Relaxed structures: Pm-3m ScF3(100) on C2/c Li3TaO4(001)

2 cells of ScF3(100) on 1 of Li3TaO4(001), with [01-1] along [1-10]; the film is strained by +4.9% and +4.6% in the plane and −0.9% along its normal. The learned potential PET-MAD placed the film on the substrate, for up to three pairs of terminations. DFT then relaxed up to 6 Å on each side of the interface, with the rest of the substrate held and the rest of the film rigid, and the same atoms of each slab alone.

The interface (30 F, 30 Li, 40 O, 10 Sc and 10 Ta atoms), relaxed in r2SCAN+rVV10:
120
Lattice="5.9714 0 0 -0.0198 5.9714 0 0 0 53.76" pbc="T T F"
O 3.631 5.465 7.297
O 0.967 1.978 7.372
Li 5.227 0.831 7.502
Li 2.076 3.593 7.592
Li 5.08 4.143 7.602
O 0.797 5.197 7.735
Ta 2.146 0.547 7.792
O 3.642 2.212 7.812
Li 0.748 2.277 9.624
O 2.333 0.769 9.675
Ta 3.948 2.307 9.708
O 5.16 3.726 9.671
Li 0.451 5.229 9.746
O 5.179 0.869 9.792
O 2.318 3.642 9.84
Li 3.829 5.284 9.918
Li 2.15 0.758 11.744
O 3.622 2.334 11.704
O 0.794 5.15 11.749
Li 5.468 0.767 11.796
Ta 2.029 3.725 11.801
O 0.797 2.309 11.866
Li 5.204 3.742 11.914
O 3.643 5.137 11.905
O 5.162 0.693 13.809
Li 3.721 2.259 13.762
O 2.324 3.819 13.766
O 2.313 0.696 13.912
Li 0.752 1.988 13.857
Li 0.727 5.316 13.945
Ta 3.718 5.433 13.865
O 5.136 3.837 13.955
Li 2.236 3.648 15.835
O 3.798 5.127 15.826
Li 2.231 1.005 15.923
O 0.669 2.297 15.868
Ta 5.217 3.532 15.916
Li 5.233 0.734 16.019
O 3.792 2.3 15.972
O 0.639 5.145 16.015
O 2.183 0.684 17.924
O 5.298 3.829 17.881
Li 3.733 5.22 17.877
Li 3.472 2.25 17.973
O 2.175 3.807 18.027
Ta 0.935 5.227 17.98
O 5.327 0.669 18.07
Li 0.829 2.236 18.061
O 0.63 5.307 19.941
Ta 5.021 0.749 20.031
O 3.781 2.169 19.984
Li 2.484 3.726 20.039
Li 5.127 3.74 19.951
Li 2.223 0.756 20.134
O 0.658 2.147 20.13
O 3.774 5.292 20.087
O 5.313 0.828 21.998
Li 0.714 5.24 22.016
Ta 0.742 2.444 22.098
O 2.159 3.683 22.052
O 5.282 3.67 22.143
Li 3.723 4.984 22.099
O 2.171 0.875 22.193
Li 3.719 2.323 22.159
Li 5.194 0.659 24.02
O 0.813 2.146 24.054
O 3.614 5.274 24.105
Ta 2.222 0.551 24.175
Li 2.215 3.719 24.178
Li 5.131 3.881 24.174
O 0.777 5.286 24.214
O 3.675 2.186 24.329
O 2.322 0.871 26.063
Li 0.297 5.178 26.089
O 5.138 3.622 26.182
Ta 3.836 2.297 26.3
Li 0.788 2.168 26.407
Li 3.523 5.227 26.505
O 5.044 0.767 26.564
O 2.355 3.517 26.686
F 0.996 5.539 27.735
F 3.792 2.039 28.37
F 0.698 2.158 28.434
F 3.589 5.202 28.465
Sc 5.306 0.401 28.652
Sc 1.763 3.901 28.668
F 0.072 4.64 29.616
F 5.254 1.027 30.542
F 2.461 3.727 30.523
Sc 5.372 0.883 32.532
F 0.889 2.376 32.532
F 3.875 2.376 32.532
Sc 2.377 3.869 32.532
F 0.879 5.362 32.532
F 3.865 5.362 32.532
F 5.372 0.883 34.529
F 2.377 3.869 34.529
Sc 5.372 0.883 36.525
F 0.889 2.376 36.525
F 3.875 2.376 36.525
Sc 2.377 3.869 36.525
F 0.879 5.362 36.525
F 3.865 5.362 36.525
F 5.372 0.883 38.522
F 2.377 3.869 38.522
Sc 5.372 0.883 40.518
F 0.889 2.376 40.518
F 3.875 2.376 40.518
Sc 2.377 3.869 40.518
F 0.879 5.362 40.518
F 3.865 5.362 40.518
F 5.371 0.885 42.52
F 2.377 3.871 42.509
Sc 2.373 3.861 44.437
F 0.937 2.424 44.581
F 3.815 2.421 44.594
F 0.93 5.299 44.594
F 3.814 5.306 44.596
Sc 5.368 0.873 44.652
F 5.384 0.901 46.471

The strained slab of Pm-3m ScF3(100) alone (30 F and 10 Sc atoms), relaxed in r2SCAN+rVV10:
40
Lattice="5.9714 0 0 -0.0198 5.9714 0 0 0 33.6" pbc="T T F"
F 2.393 3.883 6.873
F 0.856 2.338 8.75
F 3.944 2.335 8.749
Sc 2.393 3.88 8.695
F 0.842 5.427 8.751
F 3.931 5.424 8.752
Sc 5.389 0.895 8.885
F 5.388 0.897 10.813
F 2.392 3.882 10.805
Sc 5.388 0.896 12.807
F 0.904 2.389 12.807
F 3.89 2.389 12.807
Sc 2.392 3.882 12.807
F 0.894 5.375 12.807
F 3.88 5.375 12.807
F 5.388 0.896 14.804
F 2.392 3.882 14.804
Sc 5.388 0.896 16.8
F 0.904 2.389 16.8
F 3.89 2.389 16.8
Sc 2.392 3.882 16.8
F 0.894 5.375 16.8
F 3.88 5.375 16.8
F 5.388 0.896 18.797
F 2.392 3.882 18.797
Sc 5.388 0.896 20.794
F 0.904 2.389 20.794
F 3.89 2.389 20.794
Sc 2.392 3.882 20.794
F 0.894 5.375 20.794
F 3.88 5.375 20.794
F 5.386 0.898 22.795
F 2.392 3.884 22.784
Sc 2.388 3.874 24.713
Sc 5.383 0.886 24.927
F 0.953 2.437 24.857
F 3.83 2.434 24.869
F 0.945 5.312 24.869
F 3.829 5.319 24.872
F 5.399 0.914 26.746

The interface (30 F, 30 Li, 40 O, 10 Sc and 10 Ta atoms), relaxed in r2SCAN+rVV10:
120
Lattice="5.9714 0 0 -0.0198 5.9714 0 0 0 53.76" pbc="T T F"
O 2.512 0.967 6.616
O 5.022 3.635 6.572
Li 0.892 2.075 6.777
Li 3.65 5.215 6.823
Li 0.328 5.115 6.853
O 5.27 0.812 6.981
Ta 3.943 2.138 7.045
O 2.321 3.66 7.059
Li 2.145 0.743 8.897
O 3.717 2.321 8.927
O 0.756 5.145 8.915
Li 5.519 0.715 8.997
Ta 2.016 3.764 8.956
O 0.841 2.291 9.051
Li 5.196 3.753 9.142
O 3.627 5.139 9.088
O 5.167 0.674 10.994
Li 0.757 1.998 11.04
Li 3.7 2.259 10.993
O 2.339 3.819 10.953
O 2.316 0.697 11.109
O 5.144 3.833 11.149
Ta 3.711 5.429 11.05
Li 0.726 5.319 11.159
Li 2.236 3.648 13.023
O 3.798 5.127 13.014
Li 2.231 1.005 13.111
O 0.669 2.297 13.056
Ta 5.217 3.532 13.103
Li 5.233 0.734 13.207
O 3.792 2.3 13.159
O 0.639 5.145 13.202
O 2.183 0.684 15.112
O 5.298 3.829 15.069
Li 3.733 5.22 15.065
Li 0.829 2.236 15.248
Li 3.472 2.25 15.16
O 2.175 3.807 15.215
Ta 0.935 5.227 15.168
O 5.327 0.669 15.258
Li 5.127 3.74 17.139
O 0.63 5.307 17.129
Ta 5.021 0.749 17.219
O 3.781 2.169 17.172
Li 2.484 3.726 17.227
Li 2.223 0.756 17.322
O 0.658 2.147 17.318
O 3.774 5.292 17.275
O 5.318 0.831 19.185
O 2.164 3.676 19.227
Li 0.723 5.242 19.18
Ta 0.74 2.444 19.284
O 5.287 3.679 19.331
Li 3.725 4.971 19.276
O 2.158 0.849 19.373
Li 3.72 2.328 19.364
O 0.808 2.144 21.243
Ta 2.23 0.552 21.341
Li 5.218 0.656 21.251
Li 5.225 3.945 21.332
O 3.635 5.277 21.284
Li 2.251 3.712 21.424
O 0.796 5.283 21.393
O 3.617 2.15 21.479
Li 3.853 5.141 23.244
O 2.281 0.846 23.287
Li 0.716 2.219 23.288
O 5.173 3.628 23.29
Li 0.511 5.192 23.445
O 5.122 0.754 23.514
Ta 3.944 2.232 23.472
O 2.405 3.706 23.616
Li 2.022 0.808 25.225
O 3.469 2.16 25.368
O 0.974 5.218 25.41
O 0.675 2.243 25.493
Ta 1.875 3.596 25.546
Li 5.606 0.633 25.581
Li 4.102 2.428 27.151
F 5.066 0.802 27.332
O 2.667 3.79 27.271
F 0.926 2.266 29.165
F 3.97 2.317 29.155
Sc 2.41 3.823 29.222
F 0.905 5.274 29.199
Sc 5.437 0.748 29.271
F 3.914 5.285 29.398
F 5.426 0.841 31.262
F 2.388 3.737 31.258
Sc 5.402 0.794 33.255
F 0.918 2.287 33.255
F 3.904 2.287 33.255
Sc 2.406 3.78 33.255
F 0.909 5.272 33.255
F 3.894 5.272 33.255
F 5.402 0.794 35.252
F 2.406 3.78 35.252
Sc 5.402 0.794 37.248
F 0.918 2.287 37.248
F 3.904 2.287 37.248
Sc 2.406 3.78 37.248
F 0.909 5.272 37.248
F 3.894 5.272 37.248
F 5.402 0.794 39.245
F 2.406 3.78 39.245
Sc 5.402 0.794 41.242
F 0.918 2.287 41.242
F 3.904 2.287 41.242
Sc 2.406 3.78 41.242
F 0.909 5.272 41.242
F 3.894 5.272 41.242
F 5.402 0.796 43.232
F 2.405 3.782 43.243
Sc 5.398 0.786 45.161
F 0.868 2.231 45.32
F 3.955 2.224 45.317
F 0.849 5.317 45.317
F 3.943 5.32 45.304
Sc 2.402 3.77 45.375
F 2.418 3.797 47.194
